Relaxed structures from a DFT study of the aqueous cleavage of the Si-N bond of SiF3-NHSiH3 (a cluster model of silicon nitride) by F⁻; 1 further explicit water

They can include metastable forms and fragments. Learned potentials proposed many of the starting structures.

The reactants' complex (4 F, 6 H, 1 N, 1 O and 2 Si atoms, charge -1, singlet), relaxed in B3LYP-D4 in a continuum of water:
14
pbc="F F F"
F -0.002 -0.97 -2.131
Si 0.35 -1.267 -0.6
F -0.815 -2.262 -0.14
F 1.671 -2.164 -0.624
N 0.529 0.089 0.327
Si 1.789 0.608 1.401
F -1.49 1.747 0.154
O -3.07 0.203 -1.135
H -0.292 0.777 0.263
H 2.392 1.88 0.928
H 2.835 -0.439 1.459
H 1.246 0.841 2.763
H -2.456 0.83 -0.644
H -2.688 0.126 -2.021

The products' complex (4 F, 6 H, 1 N, 1 O and 2 Si atoms, charge -1, singlet), relaxed in B3LYP-D4 in a continuum of water:
14
pbc="F F F"
F -1.781 -0.392 3.258
Si -1.635 -0.121 1.589
F -2.627 1.183 1.746
F -1.613 0.144 -0.093
N 1.672 0.386 -0.484
Si 1.006 -0.138 -2.01
F -2.361 -1.574 1.318
O 0.001 0.011 1.728
H 1.937 1.373 -0.443
H 2.03 -0.269 -3.085
H 0.383 -1.469 -1.824
H 0.008 0.863 -2.446
H 2.467 -0.16 -0.142
H 0.513 0.165 0.888

An intermediate (4 F, 6 H, 1 N, 1 O and 2 Si atoms, charge -1, singlet), relaxed in B3LYP-D4 in a continuum of water:
14
pbc="F F F"
F -0.667 0.268 -1.516
Si 0.281 0.816 -0.185
F 1.166 1.429 1.129
F 1.072 1.846 -1.201
N 0.863 -0.784 0.068
Si 0.48 -2.206 -0.835
F -1.478 2.622 2.646
O -1.122 1.465 0.518
H 1.507 -0.909 0.846
H -0.964 -2.56 -0.797
H 1.237 -3.329 -0.218
H 0.879 -2.124 -2.264
H -1.94 1.316 0.021
H -1.313 2.15 1.786

An intermediate (4 F, 6 H, 1 N, 1 O and 2 Si atoms, charge -1, singlet), relaxed in B3LYP-D4 in a continuum of water:
14
pbc="F F F"
F 1.329 -0.458 -2.629
Si 0.382 -0.023 -1.293
F 1.208 -1.136 -0.273
F -0.745 -1.256 -1.665
N -0.838 0.38 0.257
Si -0.49 -0.446 1.812
F -0.538 1.086 -2.191
O 1.417 1.269 -0.78
H -1.795 0.167 -0.047
H -1.491 0.032 2.797
H -0.65 -1.9 1.629
H 0.858 -0.058 2.266
H 2.171 0.946 -0.271
H -0.818 1.397 0.387

An intermediate (4 F, 6 H, 1 N, 1 O and 2 Si atoms, charge -1, singlet), relaxed in B3LYP-D4 in a continuum of water:
14
pbc="F F F"
F 0.67 0.2 2.673
Si -0.318 0.451 1.385
F -1.641 0.636 2.428
F -0.418 2.037 0.968
N -1.079 -0.81 0.507
Si -0.472 -1.683 -0.859
F 1.071 0.316 0.354
O 1.642 1.853 -1.856
H -2.011 -1.072 0.822
H 0.767 -2.447 -0.563
H -0.196 -0.815 -2.032
H -1.528 -2.655 -1.248
H 1.432 1.338 -1.052
H 2.08 2.651 -1.526
